Relaxed structures from a DFT study of Zr at the coincidence interface of Ru(0001) with β-Si3N4(0001)

They can include metastable forms and reference structures, such as a clean host or a free molecule. Learned potentials proposed many of the starting structures, and made any amorphous part.

A periodic cell (N96Ru149Si72Zr), relaxed in r2SCAN with the first 67 atoms held:
318
Lattice="13.5215 0 0 -6.7608 11.71 0 0 0 24.551" pbc="T T T"
Ru 2.24 0.791 0.638
Ru 4.955 5.45 0.638
Ru -3.128 5.488 0.618
Ru -0.438 5.472 0.638
Ru 6.314 7.772 0.618
Ru -3.189 10.163 0.618
Ru 4.944 0.763 0.735
Ru -0.457 0.888 0.662
Ru -1.814 3.144 0.735
Ru 6.22 3.066 0.662
Ru 9.002 3.11 0.68
Ru 7.588 5.405 0.707
Ru -1.715 7.775 0.707
Ru 0.995 7.759 0.662
Ru 3.627 7.806 0.735
Ru -0.434 10.147 0.68
Ru -5.877 10.243 0.707
Ru 4.95 10.166 0.68
Ru 7.614 0.785 0.839
Ru 10.392 0.82 0.839
Ru 3.578 3.05 0.823
Ru 0.849 3.183 0.823
Ru 2.329 5.48 0.823
Ru -4.508 7.808 0.788
Ru 2.273 10.108 0.839
N 11.282 1.07 21.818
N 2.063 1.39 21.819
N 6.953 1.432 21.818
N 4.525 4.998 21.819
N 0.169 5.326 21.819
N 8.827 5.316 21.804
N -2.257 8.893 21.804
N 2.044 9.211 21.818
N 6.948 9.215 21.804
Si 9.543 3.704 21.879
Si -1.563 5.524 21.944
Si 5.563 6.399 21.944
Si 5.194 9.401 21.879
Si -1.219 10.318 21.879
Si -4.003 11.5 21.944
N 4.497 0.027 22.009
Si 5.221 1.648 21.953
Si -1.186 2.462 21.953
N -2.228 3.9 22.009
Si 2.723 7.603 21.953
N 4.488 7.787 22.009
N 9.013 0.001 23.216
Si 10.805 0.17 23.215
Si 7.971 1.469 23.215
N 8.974 2.833 23.203
N 2.252 3.904 23.213
Si 8.375 6.158 23.232
N -4.508 7.808 23.184
Si -2.761 8.08 23.232
Si 7.904 9.185 23.232
Si 1.502 10.075 23.215
N -0.181 10.261 23.203
N 4.724 10.329 23.203
Si 1.597 2.174 23.281
Si 4.079 4.202 23.281
Si 1.082 5.337 23.281
N -0.166 2.264 23.372
N 4.882 2.631 23.372
N -2.109 6.414 23.38
N 6.606 6.427 23.38
N 2.041 6.818 23.372
N -4.501 10.583 23.38
Ru 10.343 3.92 2.737
Ru 4.988 8.602 2.735
Ru -1.802 10.9 2.734
Ru 0.917 1.541 2.79
Ru 3.597 1.509 2.801
Ru 6.291 1.569 2.787
Ru 11.737 1.578 2.784
Ru -0.492 3.94 2.802
Ru 2.258 3.905 2.819
Ru 4.969 3.925 2.78
Ru 7.653 3.89 2.762
Ru -1.825 6.234 2.842
Ru 0.88 6.245 2.775
Ru 9.014 6.202 2.757
Ru 3.66 6.264 2.806
Ru 6.316 6.27 2.84
Ru -3.114 8.606 2.754
Ru -0.429 8.587 2.76
Ru 2.261 8.566 2.784
Ru 7.627 8.614 2.756
Ru -4.486 10.916 2.838
Ru 6.303 10.946 2.762
Ru 8.996 1.583 2.862
Ru 0.897 10.902 2.86
Ru 3.637 10.939 2.859
Ru -0.451 0.78 4.924
Ru 2.252 0.774 4.91
Ru 4.967 0.77 4.931
Ru 7.65 0.777 4.928
Ru 10.371 0.793 4.928
Ru 0.89 3.114 4.916
Ru 3.62 3.114 4.929
Ru 6.315 3.12 4.921
Ru 9.019 3.143 4.921
Ru 11.712 3.12 4.941
Ru -0.451 5.468 4.904
Ru 2.257 5.481 4.923
Ru 4.967 5.462 4.908
Ru 7.669 5.455 4.904
Ru 10.36 5.451 4.921
Ru -4.506 7.805 4.904
Ru -1.797 7.812 4.896
Ru 0.906 7.804 4.921
Ru 3.613 7.816 4.929
Ru 6.309 7.817 4.917
Ru -3.138 10.14 4.907
Ru -0.468 10.14 4.918
Ru 2.266 10.135 4.926
Ru 4.974 10.132 4.92
Ru 7.652 10.148 4.91
Ru 2.266 3.902 7.032
Ru 9.026 6.259 7.044
Ru -3.162 8.579 7.04
Ru 0.91 1.565 7.108
Ru 3.621 1.584 7.07
Ru 6.325 1.583 7.085
Ru 9.026 1.562 7.087
Ru 11.734 1.558 7.074
Ru -0.442 3.892 7.076
Ru 4.962 3.898 7.089
Ru 7.68 3.9 7.067
Ru 10.383 3.883 7.078
Ru 0.914 6.244 7.084
Ru 3.598 6.241 7.086
Ru 6.326 6.239 7.077
Ru -1.795 6.251 7.075
Ru -0.447 8.594 7.057
Ru 2.243 8.577 7.08
Ru 4.951 8.584 7.067
Ru 7.679 8.576 7.052
Ru -4.507 10.914 7.063
Ru -1.79 10.94 7.058
Ru 0.904 10.933 7.075
Ru 3.612 10.926 7.085
Ru 6.311 10.915 7.056
Ru 2.271 0.782 9.146
Ru 10.362 5.466 9.147
Ru -1.817 7.856 9.145
Ru -3.141 10.122 9.128
Ru 13.092 0.735 9.2
Ru 4.976 0.845 9.199
Ru 7.677 0.788 9.208
Ru 10.381 0.769 9.214
Ru -1.719 3.071 9.23
Ru 0.912 3.106 9.213
Ru 9.025 3.107 9.214
Ru 6.341 3.16 9.244
Ru -0.421 5.452 9.151
Ru 2.233 5.486 9.246
Ru 4.95 5.45 9.156
Ru 7.734 5.452 9.152
Ru -4.495 7.801 9.229
Ru 0.869 7.802 9.236
Ru 3.548 7.776 9.204
Ru 6.332 7.808 9.15
Ru 2.243 10.141 9.201
Ru 4.944 10.141 9.202
Ru 7.634 10.104 9.158
Ru -0.44 10.154 9.196
Ru 3.632 3.133 9.252
Ru -1.825 6.272 11.105
Ru 6.372 6.254 11.113
Ru -4.492 10.807 11.132
Ru 2.285 3.937 11.238
Ru 10.498 3.911 11.224
Ru 4.906 8.451 11.213
Ru -1.865 11.022 11.2
Ru 11.701 1.415 11.307
Ru 9.035 1.497 11.267
Ru 3.683 1.641 11.294
Ru 6.445 1.635 11.279
Ru 7.703 3.999 11.333
Ru 0.841 6.223 11.344
Ru 9.051 6.185 11.303
Ru -3.1 8.625 11.303
Ru -0.534 8.566 11.31
Ru 2.131 8.648 11.278
Ru 7.616 8.577 11.314
Ru 6.335 10.778 11.323
Ru 3.557 10.925 11.253
Ru 0.938 10.96 11.254
Ru -0.337 3.921 11.418
Ru 4.967 3.987 11.354
Ru 3.56 6.171 11.361
Zr 0.963 1.46 11.606
N 4.503 5.034 13.224
N 0.148 5.305 13.22
N 8.652 5.301 13.223
N -2.159 8.785 13.231
N 6.991 9.382 13.224
N 11.287 1.251 13.345
N 6.826 1.399 13.322
Si 5.122 1.575 13.335
Si 9.362 3.74 13.314
Si -1.588 5.617 13.287
Si 5.623 6.39 13.281
Si 2.857 7.568 13.324
N 2.158 9.137 13.318
Si 5.278 9.547 13.315
Si -1.15 10.174 13.305
Si -4.031 11.459 13.306
N -2.242 11.584 13.341
N 2.141 1.39 13.383
Si -1.252 2.66 13.369
N 11.117 4.014 13.375
N 4.627 7.89 13.354
N 9.011 0.013 14.561
Si 10.759 0.271 14.64
Si 7.917 1.401 14.632
N 2.251 3.921 14.558
Si 3.989 4.129 14.627
Si 1.197 5.316 14.623
Si 8.27 6.218 14.639
N 9.005 7.818 14.576
Si -2.762 7.99 14.643
Si 7.989 9.258 14.64
Si 1.597 10.079 14.627
Si 1.575 2.316 14.71
N 4.679 2.512 14.732
N 8.928 2.845 14.712
N 6.547 6.393 14.746
N 2.261 6.717 14.72
N -0.16 10.237 14.707
N 4.739 10.381 14.716
N -0.184 2.535 14.753
N -2.047 6.412 14.752
N -4.502 10.646 14.763
N 4.515 0.014 16.111
N 11.262 1.067 16.129
N 6.97 1.432 16.118
Si 5.221 1.635 16.147
Si 9.491 3.723 16.121
N 11.258 3.906 16.121
N 4.506 4.954 16.105
N 8.776 5.34 16.09
N 0.222 5.355 16.1
Si -1.54 5.522 16.148
Si 5.532 6.394 16.147
Si 2.739 7.626 16.141
N 4.495 7.828 16.112
N -2.25 8.858 16.096
N 2.037 9.24 16.114
N 6.979 9.258 16.093
Si 5.221 9.447 16.122
Si -1.205 10.285 16.117
N 2.017 1.437 16.159
Si -1.214 2.484 16.167
Si -4.005 11.537 16.16
N 9.01 0.007 17.536
Si 10.766 0.2 17.548
Si 7.965 1.432 17.541
N 2.247 3.913 17.538
Si 4.006 4.102 17.544
Si 1.206 5.341 17.541
Si 8.292 6.2 17.529
N -4.511 7.815 17.519
Si -2.753 8.003 17.531
Si 7.97 9.243 17.531
Si 1.538 10.099 17.54
Si 1.532 2.298 17.579
N -0.227 2.471 17.603
N 4.739 2.494 17.586
N 8.991 2.875 17.556
N -2.02 6.39 17.582
N 6.53 6.372 17.58
N 2.236 6.777 17.579
N -0.223 10.27 17.555
N 4.741 10.3 17.56
N -4.519 10.681 17.59
N 4.502 0.008 19.031
N 11.282 1.042 18.99
N 2.014 1.425 19.007
N 6.978 1.456 18.983
Si 5.218 1.626 19.029
Si -1.217 2.483 19.04
Si 9.507 3.721 18.991
N -2.257 3.912 19.035
N 4.518 4.946 18.987
N 8.772 5.331 18.967
N 0.218 5.357 18.985
Si -1.542 5.526 19.025
Si 5.546 6.384 19.025
Si 2.745 7.621 19.026
N 4.503 7.809 19.03
N -2.242 8.848 18.97
N 2.01 9.229 18.981
N 6.981 9.258 18.969
Si 5.218 9.425 18.992
Si -1.215 10.291 18.99
Si -4.013 11.526 19.032
N 9.011 0.002 20.442
Si 10.773 0.182 20.412
Si 7.974 1.439 20.409
Si 1.536 2.292 20.431
N 9.015 2.869 20.42
N 2.251 3.909 20.447
Si 4.009 4.097 20.42
Si 1.207 5.336 20.419
Si 8.295 6.197 20.398
N -4.509 7.809 20.418
Si -2.754 7.996 20.398
Si 7.974 9.235 20.398
Si 1.526 10.095 20.409
N -0.233 10.284 20.42
N 4.731 10.276 20.422
N -0.219 2.469 20.477
N 4.734 2.489 20.473
N -2.032 6.385 20.469
N 6.539 6.377 20.468
N 2.238 6.767 20.469
N -4.513 10.665 20.471

A periodic cell (N96Ru149Si72Zr), relaxed in r2SCAN with the first 67 atoms held:
318
Lattice="13.5215 0 0 -6.7608 11.71 0 0 0 24.551" pbc="T T T"
Ru 2.24 0.791 0.638
Ru 4.955 5.45 0.638
Ru -3.128 5.488 0.618
Ru -0.438 5.472 0.638
Ru 6.314 7.772 0.618
Ru -3.189 10.163 0.618
Ru 4.944 0.763 0.735
Ru -0.457 0.888 0.662
Ru -1.814 3.144 0.735
Ru 6.22 3.066 0.662
Ru 9.002 3.11 0.68
Ru 7.588 5.405 0.707
Ru -1.715 7.775 0.707
Ru 0.995 7.759 0.662
Ru 3.627 7.806 0.735
Ru -0.434 10.147 0.68
Ru -5.877 10.243 0.707
Ru 4.95 10.166 0.68
Ru 7.614 0.785 0.839
Ru 10.392 0.82 0.839
Ru 3.578 3.05 0.823
Ru 0.849 3.183 0.823
Ru 2.329 5.48 0.823
Ru -4.508 7.808 0.788
Ru 2.273 10.108 0.839
N 11.282 1.07 21.818
N 2.063 1.39 21.819
N 6.953 1.432 21.818
N 4.525 4.998 21.819
N 0.169 5.326 21.819
N 8.827 5.316 21.804
N -2.257 8.893 21.804
N 2.044 9.211 21.818
N 6.948 9.215 21.804
Si 9.543 3.704 21.879
Si -1.563 5.524 21.944
Si 5.563 6.399 21.944
Si 5.194 9.401 21.879
Si -1.219 10.318 21.879
Si -4.003 11.5 21.944
N 4.497 0.027 22.009
Si 5.221 1.648 21.953
Si -1.186 2.462 21.953
N -2.228 3.9 22.009
Si 2.723 7.603 21.953
N 4.488 7.787 22.009
N 9.013 0.001 23.216
Si 10.805 0.17 23.215
Si 7.971 1.469 23.215
N 8.974 2.833 23.203
N 2.252 3.904 23.213
Si 8.375 6.158 23.232
N -4.508 7.808 23.184
Si -2.761 8.08 23.232
Si 7.904 9.185 23.232
Si 1.502 10.075 23.215
N -0.181 10.261 23.203
N 4.724 10.329 23.203
Si 1.597 2.174 23.281
Si 4.079 4.202 23.281
Si 1.082 5.337 23.281
N -0.166 2.264 23.372
N 4.882 2.631 23.372
N -2.109 6.414 23.38
N 6.606 6.427 23.38
N 2.041 6.818 23.372
N -4.501 10.583 23.38
Ru 10.337 3.915 2.736
Ru 4.984 8.599 2.734
Ru -1.806 10.895 2.733
Ru 0.914 1.538 2.775
Ru 3.592 1.504 2.805
Ru 6.287 1.565 2.787
Ru 11.732 1.571 2.798
Ru -0.493 3.935 2.803
Ru 2.25 3.9 2.821
Ru 4.965 3.92 2.779
Ru 7.649 3.885 2.76
Ru -1.828 6.229 2.838
Ru 0.876 6.239 2.778
Ru 9.009 6.197 2.755
Ru 3.655 6.26 2.808
Ru 6.31 6.265 2.842
Ru -3.117 8.603 2.754
Ru -0.433 8.583 2.759
Ru 2.257 8.56 2.784
Ru 7.621 8.607 2.756
Ru -4.49 10.911 2.837
Ru 6.298 10.94 2.765
Ru 8.991 1.578 2.859
Ru 0.891 10.897 2.858
Ru 3.634 10.932 2.858
Ru 2.247 0.765 4.907
Ru 4.954 0.761 4.928
Ru 7.636 0.767 4.928
Ru 10.362 0.781 4.931
Ru 13.061 0.772 4.925
Ru 0.881 3.103 4.933
Ru 3.611 3.105 4.925
Ru 6.303 3.109 4.921
Ru 9.01 3.131 4.925
Ru 11.702 3.109 4.93
Ru 7.66 5.445 4.904
Ru 10.351 5.445 4.913
Ru -0.458 5.46 4.905
Ru 2.249 5.467 4.926
Ru 4.957 5.452 4.909
Ru -1.806 7.802 4.896
Ru 0.897 7.793 4.921
Ru 3.603 7.804 4.935
Ru 6.297 7.808 4.922
Ru 9.009 7.796 4.895
Ru -3.152 10.135 4.914
Ru -0.476 10.13 4.918
Ru 2.254 10.12 4.923
Ru 4.967 10.123 4.932
Ru 7.647 10.135 4.898
Ru 2.244 3.888 7.049
Ru 9.012 6.246 7.036
Ru -3.178 8.567 7.032
Ru 7.668 8.556 7.039
Ru 11.722 1.528 7.108
Ru 0.9 1.559 7.072
Ru 3.602 1.567 7.09
Ru 6.302 1.567 7.084
Ru 9.002 1.554 7.068
Ru -0.438 3.873 7.077
Ru 4.948 3.886 7.09
Ru 7.666 3.882 7.067
Ru 10.36 3.871 7.061
Ru -1.81 6.235 7.075
Ru 0.901 6.223 7.082
Ru 3.582 6.222 7.093
Ru 6.308 6.223 7.079
Ru -0.464 8.578 7.051
Ru 2.225 8.555 7.084
Ru 4.938 8.575 7.073
Ru -4.52 10.912 7.077
Ru -1.805 10.927 7.061
Ru 0.889 10.912 7.074
Ru 3.602 10.884 7.065
Ru 6.292 10.895 7.061
Ru 7.72 5.438 9.146
Ru 10.338 5.448 9.135
Ru -1.841 7.846 9.139
Ru 6.319 7.79 9.148
Ru -3.165 10.111 9.141
Ru 7.621 10.072 9.141
Ru 10.331 0.714 9.175
Ru 13.091 0.722 9.194
Ru 2.243 0.783 9.159
Ru 4.95 0.83 9.201
Ru 7.644 0.764 9.191
Ru -1.757 3.075 9.181
Ru 6.314 3.14 9.242
Ru 9.026 3.082 9.218
Ru -0.431 5.426 9.156
Ru 4.93 5.433 9.164
Ru 3.53 7.75 9.208
Ru 0.835 7.769 9.225
Ru 9.011 7.784 9.218
Ru -0.458 10.133 9.195
Ru 2.222 10.108 9.187
Ru 4.935 10.145 9.243
Ru 0.869 3.062 9.283
Ru 3.626 3.125 9.26
Ru 2.214 5.461 9.265
Ru 6.354 6.236 11.108
Ru -1.847 6.262 11.091
Ru -4.519 10.859 11.113
Ru 8.952 1.522 11.245
Ru 10.48 3.907 11.229
Ru 4.903 8.438 11.203
Ru 0.907 10.936 11.243
Ru -1.883 11.016 11.207
Ru 6.4 1.618 11.272
Ru 2.24 3.876 11.259
Ru 7.702 3.964 11.307
Ru 9.021 6.185 11.3
Ru -0.573 8.548 11.313
Ru 7.617 8.533 11.304
Ru -3.126 8.62 11.304
Ru 2.084 8.574 11.267
Ru 3.482 10.751 11.337
Zr 11.683 1.281 11.446
Ru 1.022 1.492 11.356
Ru 3.607 1.644 11.358
Ru -0.353 3.867 11.425
Ru 4.967 3.973 11.358
Ru 3.55 6.134 11.387
Ru 0.819 6.21 11.355
Ru 6.412 10.759 11.366
N 2.097 1.426 13.244
N 4.522 5.071 13.221
N 0.152 5.323 13.23
N 8.668 5.33 13.23
N -2.14 8.801 13.221
N 6.995 9.412 13.207
N 6.835 1.414 13.321
Si 5.126 1.582 13.332
Si 9.394 3.778 13.321
Si -1.577 5.668 13.282
Si 5.638 6.434 13.282
Si 2.892 7.621 13.313
N 2.246 9.242 13.277
Si 5.273 9.617 13.302
Si -1.136 10.197 13.301
Si -4.051 11.489 13.278
N -2.25 11.597 13.346
N 11.142 4.072 13.404
N 4.652 7.941 13.353
N 11.389 1.351 13.482
Si -1.159 2.777 13.478
N 2.277 3.955 14.524
N 9.048 0.067 14.57
Si 7.934 1.44 14.627
Si 4.01 4.157 14.617
Si 1.218 5.351 14.616
Si 8.286 6.248 14.642
N -4.506 7.853 14.572
Si -2.751 8.022 14.641
Si 7.991 9.288 14.627
Si 1.631 10.132 14.619
Si 10.8 0.333 14.702
Si 1.603 2.342 14.651
N 4.681 2.527 14.723
N 8.945 2.879 14.712
N 6.563 6.427 14.746
N 2.265 6.775 14.7
N -0.133 10.258 14.697
N 4.763 10.43 14.733
N -4.508 10.685 14.743
N -0.122 2.621 14.835
N -2.028 6.451 14.755
N 4.534 0.032 16.104
N 2.049 1.463 16.117
N 6.985 1.458 16.113
Si 5.234 1.654 16.141
Si 9.508 3.75 16.125
N -2.243 3.935 16.132
N 4.523 4.975 16.099
N 0.243 5.394 16.095
N 8.792 5.367 16.092
Si -1.519 5.554 16.145
Si 5.546 6.42 16.146
Si 2.753 7.659 16.136
N 4.509 7.854 16.11
N -2.24 8.887 16.094
N 2.058 9.276 16.104
N 6.992 9.28 16.088
Si 5.235 9.476 16.123
Si -1.184 10.305 16.112
Si -3.989 11.558 16.145
N 11.294 1.101 16.194
Si -1.187 2.519 16.213
N 9.024 0.027 17.544
Si 7.977 1.452 17.54
N 2.264 3.933 17.523
Si 4.021 4.119 17.536
Si 1.221 5.362 17.537
Si 8.304 6.219 17.532
N -4.499 7.834 17.518
Si -2.742 8.023 17.528
Si 7.981 9.262 17.525
Si 1.553 10.119 17.539
Si 10.782 0.215 17.58
Si 1.556 2.315 17.558
N -0.2 2.492 17.634
N 4.75 2.509 17.581
N 9.003 2.895 17.555
N -2.006 6.412 17.582
N 6.541 6.389 17.581
N 2.249 6.799 17.571
N -0.209 10.284 17.553
N 4.751 10.314 17.57
N -4.509 10.702 17.576
N 4.512 0.019 19.026
N 11.294 1.053 19.015
N 2.031 1.439 18.994
N 6.986 1.468 18.979
Si 5.226 1.637 19.024
Si 9.517 3.733 18.994
N -2.246 3.922 19.039
N 4.527 4.955 18.985
N 8.781 5.344 18.968
N 0.229 5.371 18.98
Si -1.532 5.539 19.022
Si 5.554 6.394 19.025
Si 2.754 7.632 19.025
N 4.512 7.817 19.032
N -2.235 8.861 18.971
N 2.019 9.241 18.979
N 6.99 9.27 18.965
Si 5.228 9.433 18.994
Si -1.206 10.302 18.988
Si -4.003 11.537 19.025
Si -1.203 2.493 19.058
N 9.014 0.006 20.445
Si 10.775 0.183 20.42
Si 7.977 1.444 20.408
Si 1.546 2.296 20.427
N 9.018 2.875 20.418
N 2.256 3.914 20.442
Si 4.014 4.102 20.416
Si 1.211 5.341 20.417
Si 8.3 6.204 20.4
N -4.505 7.815 20.418
Si -2.75 8.001 20.395
Si 7.978 9.242 20.397
Si 1.529 10.1 20.41
N -0.229 10.288 20.421
N 4.733 10.278 20.425
N -0.208 2.475 20.489
N 4.739 2.494 20.471
N -2.026 6.391 20.468
N 6.543 6.382 20.47
N 2.242 6.772 20.465
N -4.509 10.673 20.464

A slab (N96Ru149Si72), relaxed in r2SCAN with the first 67 atoms held:
317
Lattice="13.5215 0 0 -6.7608 11.71 0 0 0 35.77" pbc="T T F"
N 11.282 1.07 15.294
N 2.063 1.39 15.295
N 6.952 1.431 15.294
N 4.525 4.998 15.295
N 0.169 5.326 15.295
N 8.827 5.316 15.28
N -2.257 8.893 15.28
N 2.044 9.211 15.294
N 6.948 9.215 15.28
Si 5.221 1.648 15.429
Si -1.186 2.462 15.429
Si 9.543 3.704 15.356
Si -1.563 5.524 15.421
Si 5.563 6.399 15.421
Si 2.723 7.604 15.429
Si 5.194 9.401 15.356
Si -1.219 10.318 15.356
Si -4.003 11.5 15.421
N 4.496 0.027 15.486
N -2.228 3.9 15.486
N 4.488 7.787 15.486
N 9.013 0.001 16.692
Si 10.805 0.17 16.692
Si 7.971 1.469 16.692
N 8.974 2.833 16.679
N 2.252 3.904 16.69
Si 8.375 6.158 16.708
N -4.508 7.808 16.66
Si -2.761 8.08 16.708
Si 7.904 9.185 16.708
Si 1.502 10.075 16.692
N -0.181 10.261 16.679
N 4.724 10.329 16.679
Si 1.597 2.174 16.758
N -0.166 2.264 16.848
N 4.882 2.631 16.848
Si 4.079 4.202 16.758
Si 1.082 5.337 16.758
N 2.041 6.818 16.848
N -2.109 6.414 16.856
N 6.606 6.427 16.856
N -4.501 10.583 16.856
Ru -3.128 5.487 18.645
Ru 6.314 7.772 18.645
Ru -3.189 10.163 18.645
Ru 2.24 0.79 18.666
Ru -0.457 0.888 18.689
Ru 6.22 3.066 18.689
Ru 9.002 3.11 18.708
Ru 7.588 5.405 18.734
Ru -0.438 5.472 18.666
Ru 4.955 5.45 18.666
Ru -1.715 7.775 18.734
Ru 0.995 7.76 18.689
Ru -0.434 10.147 18.708
Ru -5.877 10.243 18.734
Ru 4.95 10.166 18.708
Ru 4.944 0.763 18.763
Ru -1.814 3.144 18.763
Ru -4.508 7.808 18.815
Ru 3.627 7.806 18.763
Ru 7.614 0.785 18.866
Ru 10.392 0.82 18.866
Ru 3.578 3.05 18.85
Ru 0.849 3.183 18.85
Ru 2.329 5.48 18.85
Ru 2.272 10.108 18.866
N 4.504 0.002 6.497
N -2.253 3.906 6.497
N 4.506 7.806 6.497
N 11.256 1.063 6.697
N 2.05 1.436 6.703
N 6.972 1.413 6.697
N 4.492 4.963 6.703
N 0.216 5.314 6.703
N 8.81 5.338 6.691
N -2.267 8.867 6.691
N 2.051 9.237 6.697
N 6.976 9.219 6.691
Si 2.809 0.046 6.942
Si 5.39 1.449 6.942
Si 12.079 2.415 6.942
Si 9.57 3.948 6.931
Si -1.367 5.352 6.942
Si 5.316 6.315 6.942
Si 2.81 7.849 6.942
Si 5.393 9.255 6.931
Si -1.444 10.219 6.931
Si 10.762 0.187 8.046
Si 7.977 1.423 8.046
Si 8.298 6.202 8.042
Si -2.76 7.992 8.042
Si 7.98 9.23 8.042
Si 1.539 10.103 8.046
N 9.013 0.001 8.074
Si 1.538 2.298 8.054
N 9.059 2.851 8.137
N 2.252 3.904 8.083
Si 4.001 4.089 8.055
Si 1.219 5.326 8.055
N -2.063 6.343 8.148
N 6.522 6.423 8.148
N -4.508 7.808 8.068
N 4.697 10.246 8.137
N -0.239 10.326 8.137
N -4.462 10.658 8.148
N 4.696 2.439 8.152
N -0.238 2.521 8.151
N 2.299 6.753 8.152
N 4.505 0.001 9.55
N -2.255 3.905 9.55
N 4.506 7.807 9.55
N 11.294 1.003 9.566
N 1.978 1.429 9.573
N 7.005 1.475 9.566
Si 5.248 1.623 9.62
Si -1.221 2.451 9.62
Si 9.491 3.737 9.603
N 4.533 4.905 9.573
N 8.739 5.332 9.56
N 0.246 5.379 9.573
Si -1.512 5.526 9.618
Si 5.539 6.354 9.618
Si 2.731 7.639 9.62
N -2.228 8.808 9.559
N 1.98 9.235 9.566
N 7.007 9.283 9.559
Si 5.249 9.43 9.603
Si -1.222 10.257 9.603
Si -4.031 11.544 9.618
N 9.013 0.001 11.016
Si 10.769 0.185 11.002
Si 7.976 1.429 11.002
Si 1.534 2.293 11.011
N -0.229 2.47 11.047
N 4.736 2.473 11.047
N 9.011 2.868 11.024
N 2.252 3.904 11.022
Si 4.007 4.088 11.011
Si 1.216 5.333 11.011
Si 8.294 6.198 10.996
N -2.024 6.376 11.043
N 6.531 6.372 11.043
N 2.25 6.771 11.047
N -4.508 7.808 11.002
Si -2.754 7.99 10.996
Si 7.979 9.236 10.996
Si 1.534 10.098 11.002
N -0.229 10.276 11.024
N 4.736 10.279 11.024
N -4.511 10.675 11.043
N 11.289 1.031 12.447
N 6.984 1.457 12.448
N 8.771 5.327 12.438
N -2.239 8.838 12.438
N 2.006 9.226 12.448
N 6.986 9.258 12.438
N 4.503 0.003 12.494
N 2.009 1.422 12.456
Si 5.223 1.619 12.498
Si -1.212 2.475 12.498
Si 9.512 3.72 12.465
N -2.252 3.906 12.494
N 4.525 4.935 12.456
N 0.224 5.357 12.456
Si -1.535 5.52 12.494
Si 5.545 6.377 12.494
Si 2.747 7.62 12.499
N 4.506 7.804 12.494
Si 5.224 9.419 12.465
Si -1.218 10.284 12.465
Si -4.014 11.526 12.494
N 9.013 0.001 13.915
Si 10.776 0.182 13.881
Si 7.975 1.437 13.881
Si 1.537 2.287 13.893
N -0.219 2.464 13.941
N 4.736 2.484 13.942
N 9.018 2.868 13.892
N 2.252 3.905 13.921
Si 4.011 4.094 13.893
Si 1.209 5.333 13.893
Si 8.296 6.195 13.871
N -2.031 6.381 13.938
N 6.538 6.375 13.938
N 2.241 6.765 13.942
N -4.508 7.808 13.894
Si -2.753 7.993 13.871
Si 7.975 9.235 13.871
Si 1.528 10.094 13.881
N -0.233 10.282 13.892
N 4.732 10.273 13.892
N -4.512 10.667 13.938
Ru 0.913 1.537 20.807
Ru 3.59 1.501 20.828
Ru 6.286 1.567 20.813
Ru 11.734 1.574 20.817
Ru -0.493 3.94 20.841
Ru 4.968 3.927 20.807
Ru 7.647 3.889 20.794
Ru 10.341 3.92 20.766
Ru 0.872 6.242 20.806
Ru 9.008 6.202 20.788
Ru 3.661 6.262 20.826
Ru -3.119 8.605 20.79
Ru -0.434 8.585 20.793
Ru 2.259 8.563 20.816
Ru 4.983 8.602 20.768
Ru 7.627 8.612 20.791
Ru -1.808 10.897 20.766
Ru 6.304 10.946 20.791
Ru 8.991 1.58 20.887
Ru 2.249 3.902 20.852
Ru -1.829 6.235 20.87
Ru 6.312 6.271 20.87
Ru -4.495 10.914 20.883
Ru 0.894 10.899 20.886
Ru 3.635 10.939 20.9
Ru 2.242 0.782 22.95
Ru 3.618 3.114 22.945
Ru 6.306 3.119 22.949
Ru -0.458 5.475 22.945
Ru 2.255 5.485 22.944
Ru 4.962 5.468 22.941
Ru 7.665 5.464 22.936
Ru 10.348 5.462 22.942
Ru -1.803 7.814 22.937
Ru 6.31 7.825 22.944
Ru -3.142 10.142 22.948
Ru 7.649 10.154 22.947
Ru 4.961 0.767 22.961
Ru 7.644 0.779 22.954
Ru 10.37 0.803 22.963
Ru 13.066 0.783 22.97
Ru 0.885 3.114 22.954
Ru 9.01 3.147 22.95
Ru 11.696 3.126 22.968
Ru -4.509 7.808 22.955
Ru 0.905 7.811 22.95
Ru 3.615 7.821 22.961
Ru -0.472 10.141 22.952
Ru 2.262 10.142 22.958
Ru 4.982 10.144 22.961
Ru 0.868 1.546 25.102
Ru 11.753 1.545 25.105
Ru 3.603 1.569 25.101
Ru 6.305 1.563 25.119
Ru 9.007 1.57 25.107
Ru -0.452 3.903 25.105
Ru 2.258 3.904 25.08
Ru 4.953 3.907 25.107
Ru 7.657 3.907 25.103
Ru 10.352 3.908 25.105
Ru -1.811 6.247 25.108
Ru 0.9 6.243 25.104
Ru 3.601 6.245 25.112
Ru 6.309 6.249 25.11
Ru 9.012 6.247 25.106
Ru -3.157 8.586 25.095
Ru -0.454 8.586 25.108
Ru 2.25 8.582 25.108
Ru 4.964 8.586 25.106
Ru 7.657 8.585 25.096
Ru -4.513 10.929 25.112
Ru -1.805 10.927 25.107
Ru 0.9 10.929 25.109
Ru 3.607 10.934 25.111
Ru 6.313 10.967 25.103
Ru 2.237 0.782 27.218
Ru 4.928 0.78 27.25
Ru 7.685 0.781 27.24
Ru 10.378 0.781 27.222
Ru 0.888 3.109 27.221
Ru 3.604 3.123 27.239
Ru 6.305 3.127 27.248
Ru 9.008 3.125 27.24
Ru 11.723 3.111 27.23
Ru 2.238 5.445 27.241
Ru 10.374 5.446 27.243
Ru -0.454 5.47 27.227
Ru 4.956 5.464 27.236
Ru 7.658 5.465 27.239
Ru -1.816 7.804 27.235
Ru 0.905 7.801 27.243
Ru 6.31 7.809 27.241
Ru -3.154 10.143 27.235
Ru 2.246 10.146 27.234
Ru -5.866 10.159 27.221
Ru -0.453 10.156 27.236
Ru 4.963 10.165 27.222
Ru -4.522 7.83 27.253
Ru 3.616 7.829 27.25
Ru 0.859 1.539 29.202
Ru 11.757 1.537 29.2
Ru -0.456 3.908 29.247
Ru 6.308 10.975 29.199
Ru 3.582 1.567 29.284
Ru 6.308 1.551 29.272
Ru 9.032 1.568 29.286
Ru 2.241 3.881 29.275
Ru 4.966 3.911 29.288
Ru 7.645 3.914 29.288
Ru 10.37 3.886 29.282
Ru 0.897 6.25 29.284
Ru 6.305 6.226 29.293
Ru -1.801 6.251 29.289
Ru 3.593 6.254 29.27
Ru 9.019 6.252 29.272
Ru -3.151 8.586 29.287
Ru -0.455 8.589 29.274
Ru 2.242 8.584 29.284
Ru 4.971 8.607 29.283
Ru 7.646 8.606 29.285
Ru -4.508 10.93 29.255
Ru -1.804 10.922 29.285
Ru 0.896 10.925 29.285
Ru 3.599 10.93 29.25
